Relaxed structures: BeLa3PS4

In BeLa3PS4, one Be atom in 4 was replaced by Al or Ag. All runs used one cell of 36 atoms, in which the atoms and the lattice relaxed.

Al substituting for Be in BeLa3PS4 (P-43m), 1 in 4, relaxed in PBEsol (VASP):
{"group": "I-43m", "cell": {"a": 12.205}, "sites": [["Al", "2a", 0, 0, 0], ["Be", "6b", 0, 0, 0.5], ["La", "24g", 0.0014, 0.2529, 0.2529], ["P", "8c", 0.2499, 0.2499, 0.7501], ["S", "8c", 0.1048, 0.1048, 0.8952], ["S", "24g", 0.0984, 0.0984, 0.4005]]}

Ag substituting for Be in BeLa3PS4 (P-43m), 1 in 4, spin-polarized, relaxed in PBEsol (VASP):
{"group": "I-43m", "cell": {"a": 12.231}, "sites": [["Ag", "2a", 0, 0, 0], ["Be", "6b", 0, 0, 0.5], ["La", "24g", 0.0005, 0.2523, 0.2523], ["P", "8c", 0.25, 0.25, 0.25], ["S", "8c", 0.113, 0.113, 0.887], ["S", "24g", 0.0984, 0.0984, 0.4007]]}
